Relaxed surfaces of RhBiSe (P213)

Miller indices refer to the conventional cell with roughly a = 6.3 Å. A slab's termination, or an adsorbate's site, needn't be the most stable one. Unless it was free, the lattice is the bulk crystal's, which may come from another functional.

A (100) slab (8 Bi, 8 Rh and 8 Se atoms), relaxed in r2SCAN+rVV10:
24
Lattice="6.3122 0 0 0 6.3122 0 0 0 25.5616" pbc="T T F"
Bi 0.928 5.34 7.222
Se 2.394 2.258 7.372
Rh 3.225 0.066 8.097
Rh 0.214 3.053 8.367
Se 5.584 0.722 8.71
Bi 4.021 3.942 8.825
Bi 2.333 0.889 10.405
Se 0.797 4.027 10.447
Rh 6.233 6.275 11.103
Rh 3.107 3.304 11.284
Bi 5.52 2.4 12.004
Se 3.937 5.596 11.964
Se 2.375 2.44 13.598
Bi 0.792 5.556 13.558
Rh 3.205 0.148 14.278
Rh 0.08 3.119 14.458
Se 5.515 0.871 15.115
Bi 3.979 4.045 15.157
Bi 2.291 0.786 16.736
Se 0.728 3.878 16.851
Rh 6.098 6.209 17.194
Rh 3.087 3.222 17.465
Se 3.918 5.414 18.19
Bi 5.384 2.184 18.34

A (210) slab (16 Bi, 16 Rh and 16 Se atoms), relaxed in r2SCAN+rVV10:
48
Lattice="6.3122 0 0 0 14.1146 0 0 0 25.678" pbc="T T F"
Bi 5.171 0.114 7.919
Se 5.727 10.84 8.028
Se 1.738 13.129 8.104
Bi 3.188 3.509 8.265
Se 4.133 7.434 8.285
Rh 6.296 8.548 8.567
Bi 0.922 6.004 8.703
Rh 3.729 12.04 8.7
Bi 2.477 9.558 8.945
Se 0.841 2.254 9.021
Rh 2.948 0.765 9.227
Rh 0.011 12.508 9.818
Rh 3.317 5.658 9.949
Se 5.675 5.225 10.872
Bi 5.526 8.755 11.042
Se 4.073 1.779 11.156
Rh 0.036 2.799 11.312
Bi 4.042 12.342 11.253
Rh 3.11 9.825 11.533
Bi 0.893 0.286 11.667
Se 2.474 7.349 11.682
Se 0.811 10.907 11.687
Bi 2.431 3.899 11.754
Rh 0.157 6.881 12.685
Rh 3.313 0.143 12.931
Bi 5.587 3.125 13.862
Bi 4.049 6.738 13.949
Se 3.968 10.231 13.929
Se 5.63 13.79 13.934
Rh 6.266 11.313 14.083
Rh 3.192 4.225 14.304
Bi 0.886 8.797 14.363
Se 0.917 5.245 14.46
Bi 2.37 12.383 14.574
Se 2.519 1.799 14.744
Rh 0.16 1.366 15.667
Rh 3.167 8.63 15.798
Rh 6.104 6.259 16.389
Se 3.997 4.77 16.595
Bi 5.633 11.581 16.671
Bi 4.078 1.02 16.913
Rh 0.573 9.098 16.916
Rh 3.14 12.591 17.049
Se 0.977 13.705 17.331
Bi 0.032 3.515 17.351
Se 4.894 8.009 17.512
Se 2.571 10.298 17.588
Bi 2.015 6.91 17.697

A (110) slab (12 Bi, 12 Rh and 12 Se atoms), relaxed in r2SCAN+rVV10:
36
Lattice="6.3122 0 0 0 8.9269 0 0 0 27.9034" pbc="T T F"
Se 6.176 6.666 7.358
Bi 2.511 5.721 8.193
Se 4.041 3.3 8.424
Rh 6.086 4.546 8.409
Rh 0.097 8.688 8.584
Bi 3.789 8.912 9.211
Bi 0.797 2.222 9.417
Rh 3.238 2.344 10.572
Bi 5.385 5.592 10.689
Rh 2.967 6.729 10.682
Se 0.703 7.802 10.672
Se 5.517 2.201 11.683
Se 2.328 4.474 11.715
Rh 6.185 0.007 12.747
Bi 2.307 1.164 12.795
Rh 0.046 4.331 12.839
Se 3.872 7.85 12.82
Bi 0.765 6.695 13.947
Bi 3.921 4.463 13.956
Bi 5.463 1.068 15.108
Se 0.716 3.309 15.084
Rh 3.202 6.827 15.064
Rh 3.029 2.225 15.156
Se 2.361 0.03 16.221
Se 5.484 6.684 16.188
Se 3.859 3.356 17.231
Rh 6.123 4.429 17.222
Bi 2.229 5.567 17.215
Rh 0.082 8.814 17.332
Bi 3.953 0.01 18.487
Bi 0.633 2.246 18.692
Rh 3.253 2.471 19.319
Rh 2.93 6.612 19.495
Se 0.885 7.859 19.479
Bi 5.667 5.438 19.711
Se 3.02 4.493 20.545

A (211) slab (32 Bi, 32 Rh and 32 Se atoms), relaxed in r2SCAN+rVV10 with the first 40 atoms held:
96
Lattice="10.9331 0 0 0 17.8537 0 0 0 24.7678" pbc="T T F"
Bi 1.351 5.54 10.563
Se 9.556 7.838 10.57
Bi 1.351 14.467 10.563
Se 9.556 16.764 10.57
Se 0.488 2.232 11.23
Bi 3.237 2.232 11.23
Rh 7.146 2.232 11.23
Se 0.488 11.159 11.23
Bi 3.237 11.159 11.23
Rh 7.146 11.159 11.23
Se 5.911 0 11.261
Bi 8.639 4.463 11.275
Rh 7.336 6.812 11.297
Se 5.911 8.927 11.261
Bi 8.639 13.39 11.275
Rh 7.336 15.738 11.297
Bi 4.995 5.618 11.852
Se 2.267 7.784 11.859
Bi 4.995 14.545 11.852
Se 2.267 16.711 11.859
Rh 0.048 0 12.384
Rh 0.048 8.927 12.384
Rh 0.048 4.347 12.586
Rh 0.048 13.274 12.586
Bi 8.639 1.077 13.14
Se 5.911 3.374 13.147
Bi 8.639 10.004 13.14
Se 5.911 12.301 13.147
Se 2.267 4.463 13.838
Rh 3.502 6.695 13.807
Se 7.777 6.695 13.807
Bi 10.525 6.695 13.807
Se 2.267 13.39 13.838
Rh 3.502 15.622 13.807
Se 7.777 15.622 13.807
Bi 10.525 15.622 13.807
Bi 4.995 0 13.852
Rh 3.692 2.348 13.874
Bi 4.995 8.927 13.852
Rh 3.692 11.275 13.874
Rh 7.269 17.728 7.355
Se 10.207 4.544 7.591
Se 10.297 13.495 7.647
Bi 4.923 0.939 7.886
Bi 4.358 10.19 7.866
Se 2.399 12.176 7.982
Se 2.296 3.203 8.121
Bi 1.284 0.037 8.504
Bi 1.183 8.88 8.482
Bi 7.101 6.508 8.649
Se 4.127 15.57 8.608
Se 4.224 6.646 8.676
Bi 6.967 15.489 8.664
Rh 8.214 3.918 8.772
Rh 8.291 12.86 8.753
Rh 10.926 2.584 8.887
Rh 10.575 6.593 8.874
Rh 0.011 11.476 8.886
Rh 10.635 15.591 8.858
Bi 8.565 10.114 9.069
Bi 8.591 1.156 9.168
Se 5.82 3.24 9.238
Se 5.85 12.151 9.25
Rh 3.663 4.485 9.763
Rh 3.698 13.416 9.798
Rh 3.62 8.784 9.972
Rh 3.661 17.692 9.978
Se 9.586 3.327 14.301
Bi 1.346 10.044 14.423
Se 9.556 12.287 14.37
Bi 1.366 1.079 14.5
Rh 7.475 4.389 14.901
Rh 7.371 13.354 14.925
Rh 7.319 8.772 15.2
Rh 7.379 17.759 15.162
Bi 5.192 5.527 15.597
Bi 5.044 14.453 15.735
Se 2.262 7.764 15.761
Se 2.178 16.664 15.77
Rh 10.552 11.095 16.122
Rh 10.513 2.347 16.214
Se 4.206 2.88 16.283
Rh 0.051 6.849 16.371
Se 4.197 11.199 16.352
Rh 10.845 15.765 16.35
Se 9.606 0.07 16.462
Bi 6.946 2.225 16.497
Bi 1.318 4.413 16.524
Se 9.543 8.859 16.545
Bi 7.04 11.161 16.473
Bi 1.079 13.32 16.464
Bi 9.193 4.9 16.976
Se 5.873 7.93 17.043
Rh 3.801 8.997 17.1
Bi 8.572 14.492 17.096
Se 6.48 16.413 17.053
